Relaxed point defects in Y12Cu5Sb (Immm)

Each is one defect in a periodic cell, named by the atoms that it adds and removes. Nearby atoms may have rearranged, and its site needn't be the most stable one. Unless it was free, the lattice is the bulk crystal's, which may come from another functional.

One Y vacancy (Cu15Sb3Y35, net moment 0.9 μB), relaxed in r2SCAN:
53
Lattice="0 9.7001 0 0 0 -10.2066 -14.163 -24.2501 15.3099" pbc="T T T"
Cu 0 5.896 -10.17
Cu 0 0.221 -10.11
Cu 0 3.25 -10.133
Y 0 7.704 -8.156
Y -2.685 0.077 -6.949
Cu 0 5.054 -6.29
Cu -4.586 -4.95 -5.088
Y -1.981 -3.068 -5.074
Cu -4.626 -1.246 -5.108
Cu -4.652 1.362 -5.096
Y -2.021 3.128 -5.103
Sb 0 9.534 -4.947
Cu 0 4.765 -3.855
Y -2.849 -0.019 -3.213
Y -4.746 -2.99 -2.926
Y -4.699 -6.747 -2.826
Y 0 1.89 -2.272
Y 0 7.844 -1.971
Y -7.622 -4.864 -1.82
Y -1.857 4.828 -1.809
Cu -4.732 -0.003 -1.191
Y -6.77 -11.426 0.026
Y -6.709 -7.976 0.003
Sb -4.742 -4.824 0.028
Y -2.837 -1.838 0.04
Y -2.604 1.656 0.061
Cu -4.682 -0.02 1.297
Y -7.624 -4.847 1.837
Y -1.837 4.702 1.881
Y -9.417 -7.841 2.177
Y -9.464 -11.597 2.277
Y -4.754 -6.737 2.859
Y -4.692 -2.961 2.95
Y -12.306 -19.423 3.295
Y -6.541 -9.714 3.283
Cu -9.431 -14.553 3.912
Y -11.326 -16.388 5.143
Sb -9.421 -9.674 5.131
Y -7.393 -6.576 5.13
Y -7.454 -3.126 5.106
Y -11.559 -12.895 5.165
Cu -9.481 -14.571 6.4
Y -6.539 -9.697 6.94
Y -12.326 -19.548 6.984
Y -9.409 -11.587 7.962
Y -9.471 -7.811 8.053
Y -11.478 -14.473 8.361
Y -12.182 -17.618 10.236
Cu -9.537 -15.796 10.202
Cu -9.511 -13.188 10.213
Y -12.142 -11.422 10.207
Cu -9.577 -9.8 10.222
Y -11.314 -14.569 12.097

One Cu vacancy (Cu14Sb3Y36, net moment 0.3 μB), relaxed in r2SCAN:
53
Lattice="0 9.7001 0 0 0 -10.2066 -14.163 -24.2501 15.3099" pbc="T T T"
Y -2.908 0 -6.946
Y -2.067 -3.122 -5.104
Y -2.067 3.122 -5.104
Cu -0.005 4.85 -3.906
Y -2.92 0 -3.276
Y -4.75 -6.702 -2.822
Y -4.75 -2.998 -2.822
Y -1.813 4.85 -1.843
Cu -4.731 0 -1.219
Y -6.792 -11.442 0.003
Y -6.792 -7.959 0.003
Sb -4.745 -4.85 -0.004
Y -2.654 -1.728 0
Y -2.654 1.728 0
Cu -9.442 -9.7 0.096
Cu -4.716 0 1.197
Y -1.801 4.85 1.827
Y -7.668 -4.85 1.889
Y -9.442 -11.57 2.304
Y -9.442 -7.83 2.304
Y -4.726 -6.703 2.833
Y -4.726 -2.997 2.833
Y -12.346 -19.4 3.252
Y -6.538 -9.7 3.252
Cu -9.442 -14.55 4.101
Cu -14.155 -20.781 5.099
Cu -14.155 -18.019 5.099
Y -11.494 -16.29 5.105
Cu -14.037 -14.55 5.115
Y -11.494 -12.811 5.105
Sb -9.442 -9.7 5.112
Y -7.39 -6.589 5.105
Cu -4.848 -4.85 5.115
Y -7.39 -3.111 5.105
Cu -4.73 -1.381 5.099
Cu -4.73 1.381 5.099
Y -12.338 -19.4 6.914
Y -6.546 -9.7 6.914
Y -14.134 -22.398 7.385
Y -14.134 -16.402 7.385
Y -9.442 -11.489 7.99
Y -9.442 -7.912 7.99
Y -11.18 -14.55 8.316
Y -7.704 -4.85 8.316
Cu -14.153 -19.4 8.987
Y -12.092 -17.659 10.21
Cu -9.442 -15.915 10.199
Sb -14.139 -14.55 10.202
Cu -9.442 -13.185 10.199
Y -12.092 -11.442 10.21
Y -11.216 -14.55 12.096
Y -14.158 -22.397 13.039
Y -14.158 -16.403 13.039

One Sb vacancy (Cu15Sb2Y36, net moment 1 μB), relaxed in r2SCAN:
53
Lattice="0 9.7001 0 0 0 -10.2066 -14.163 -24.2501 15.3099" pbc="T T T"
Y -0.001 1.868 -7.955
Y -0.001 7.832 -7.955
Y -2.897 0 -6.947
Cu -4.633 -4.85 -5.103
Y -2.046 -3.12 -5.103
Y -2.046 3.12 -5.103
Y -2.897 0 -3.259
Y -4.72 -6.718 -2.852
Y -4.72 -2.982 -2.852
Y -0.001 1.868 -2.251
Y -0.001 7.832 -2.251
Y -7.618 -4.85 -1.835
Y -1.824 4.85 -1.844
Cu -4.727 0 -1.214
Y -6.774 -11.433 0
Y -6.774 -7.967 0
Sb -4.725 -4.85 0
Y -2.675 -1.73 0
Cu -0.088 0 0
Y -2.675 1.73 0
Cu -4.727 0 1.214
Y -7.618 -4.85 1.835
Y -1.824 4.85 1.844
Y -9.442 -11.565 2.248
Y -9.442 -7.835 2.248
Y -4.72 -6.718 2.852
Y -4.72 -2.982 2.852
Y -12.338 -19.4 3.258
Y -6.546 -9.7 3.258
Cu -9.442 -14.55 3.888
Cu -14.159 -20.751 5.103
Cu -14.159 -18.049 5.103
Y -11.516 -16.249 5.103
Y -11.516 -12.851 5.103
Y -7.368 -6.549 5.103
Y -7.368 -3.151 5.103
Cu -4.725 -1.351 5.103
Cu -4.725 1.351 5.103
Cu -9.442 -14.55 6.318
Y -12.338 -19.4 6.949
Y -6.546 -9.7 6.949
Y -9.442 -11.565 7.959
Y -9.442 -7.835 7.959
Y -11.266 -14.55 8.371
Cu -14.157 -19.4 8.993
Y -12.11 -17.668 10.207
Cu -9.442 -15.912 10.207
Sb -14.159 -14.55 10.207
Cu -9.442 -13.188 10.207
Y -12.11 -11.433 10.207
Cu -9.442 -9.7 10.207
Cu -14.157 -19.4 11.42
Y -11.266 -14.55 12.042
